Relaxed structures: FrNbOBr4

One point defect at a time was put into FrNbOBr4: Br vacancy (site 1 of 2); Nb vacancy; Fr vacancy. The perfect cell has 35 atoms. Its lattice was held, and the atoms relaxed.

A neutral Br vacancy (site 1 of 2) in FrNbOBr4 (C2), 35-atom cell, spin-polarized, relaxed in r2SCAN:
34
Lattice="-2.9647 -4.1434 8.1113 3.7483 6.2151 8.0811 -6.7131 10.3584 0.0301" pbc="T T T"
Br -2.64 6.338 1.819
Br 0.715 2.082 2.859
Br -6.028 8.324 2.93
O -1.547 0.033 4.005
Nb -1.517 1.763 4.02
O -1.489 4.224 4.037
Nb -1.43 5.961 4.058
Br -3.794 2.12 5.113
Br -3.645 6.356 5.258
Br -3.897 10.189 5.351
Br -0.381 2.07 6.297
Br -0.196 6.165 6.327
Br -7.18 8.288 6.336
Br -7.061 4.17 6.39
Fr -3.113 0.001 8.045
Fr 3.586 6.192 7.965
Fr -2.996 4.13 8.073
Fr -3.029 12.415 8.121
Fr -2.578 8.229 8.299
Br 1.033 4.124 9.797
Br 1.046 8.339 9.818
Br -5.372 6.287 9.923
Br -5.474 10.211 9.862
Br -2.157 2.065 10.976
Br -2.119 10.512 11.112
O -4.51 12.415 12.143
Nb -4.523 14.149 12.129
O -4.302 4.236 12.24
O -4.237 8.2 12.165
Nb -4.359 9.959 12.161
Nb -4.618 5.954 12.384
Br -0.102 4.21 13.143
Br -6.662 10.213 13.2
Br -3.286 6.336 14.591

A neutral Br vacancy (site 1 of 2) in FrNbOBr4 (C2), 35-atom cell, spin-polarized, relaxed in PBEsol:
34
Lattice="-2.8648 -4.0445 7.9486 3.7788 6.0667 7.9764 -6.6435 10.1111 -0.0278" pbc="T T T"
Br -2.555 6.214 1.749
Br 0.769 1.991 2.787
Br -5.91 8.104 2.804
O -1.501 -0.042 3.926
Nb -1.468 1.711 3.939
O -1.43 4.071 3.956
Nb -1.366 5.819 3.971
Br -3.733 2.053 5.041
Br -3.563 6.238 5.173
Br -3.912 9.926 5.23
Br -0.313 1.99 6.2
Br -0.14 6.05 6.22
Br -7.051 8.047 6.188
Br -6.969 4.058 6.251
Fr -2.933 -0.013 7.913
Fr -2.831 4.019 7.871
Fr 3.58 6.028 7.86
Fr -2.954 12.139 7.983
Fr -2.401 8.026 8.21
Br 1.104 4.002 9.633
Br 1.134 8.135 9.642
Br -5.299 9.956 9.595
Br -5.238 6.164 9.709
Br -2.001 2.049 10.762
Br -1.946 10.286 10.898
O -4.093 7.986 11.895
Nb -4.213 9.792 11.908
O -4.362 12.053 11.892
Nb -4.381 13.822 11.89
O -4.175 4.225 11.978
Nb -4.583 5.923 12.145
Br -6.528 9.958 12.924
Br -0.014 4.081 12.975
Br -3.173 6.233 14.238

A neutral Fr vacancy in FrNbOBr4 (C2), 35-atom cell, spin-polarized, relaxed in r2SCAN:
34
Lattice="-2.9647 -4.1434 8.1113 3.7483 6.2151 8.0811 -6.7131 10.3584 0.0301" pbc="T T T"
Br -2.55 6.342 1.766
Br 0.768 2.049 2.836
Br -6.052 8.197 2.861
O -1.517 0.014 3.946
Nb -1.483 1.749 3.978
O -1.441 4.162 4.029
Nb -1.412 5.903 4.045
Br -3.785 10.23 4.998
Br -3.731 2.103 5.155
Br -3.618 6.33 5.176
Br -0.302 2.006 6.253
Br -0.181 6.24 6.265
Br -7.148 8.309 6.301
Br -7.195 4.199 6.53
Fr -2.678 4.255 8.03
Fr 3.481 6.195 7.994
Fr -2.984 0.032 8.098
Fr -3.119 12.069 8.133
Br 1.017 4.063 9.795
Br 1.06 8.375 9.838
Br -4.952 6.452 9.877
Br -5.683 10.231 10.039
Br -2.135 2.096 10.978
Br -2.233 6.513 10.984
Br -2.283 10.381 11.223
Nb -4.536 14.155 12.129
O -4.307 4.211 12.225
O -4.59 12.423 12.217
Nb -4.518 9.999 12.297
Nb -4.407 5.929 12.41
O -4.472 8.254 12.395
Br -0.093 4.295 13.154
Br -6.818 10.266 13.377
Br -3.155 6.191 14.532

A neutral Fr vacancy in FrNbOBr4 (C2), 35-atom cell, spin-polarized, relaxed in PBEsol:
34
Lattice="-2.8648 -4.0445 7.9486 3.7788 6.0667 7.9764 -6.6435 10.1111 -0.0278" pbc="T T T"
Br -2.486 6.215 1.697
Br 0.806 2 2.748
Br -5.939 8.004 2.736
O -1.482 -0.014 3.841
Nb -1.435 1.746 3.879
O -1.39 4.028 3.934
Nb -1.358 5.793 3.96
Br -3.735 9.988 4.873
Br -3.676 2.078 5.053
Br -3.566 6.152 5.084
Br -0.268 1.944 6.143
Br -7.091 8.134 6.147
Br -0.116 6.086 6.157
Br -7.109 4.136 6.397
Fr -2.945 0.044 7.917
Fr -2.53 4.173 7.903
Fr 3.479 6.061 7.865
Fr -3.005 11.77 7.965
Br 1.1 3.945 9.596
Br -4.722 6.323 9.67
Br 1.12 8.191 9.657
Br -5.512 9.97 9.812
Br -1.979 2.021 10.74
Br -1.985 6.283 10.908
Br -2.126 10.143 11.01
Nb -4.391 13.861 11.859
O -4.171 4.053 11.988
O -4.449 12.109 11.971
Nb -4.364 9.797 12.061
Nb -4.247 5.796 12.169
O -4.301 8.035 12.178
Br -0.047 4.227 12.895
Br -6.677 10.003 13.105
Br -3.029 6.002 14.309
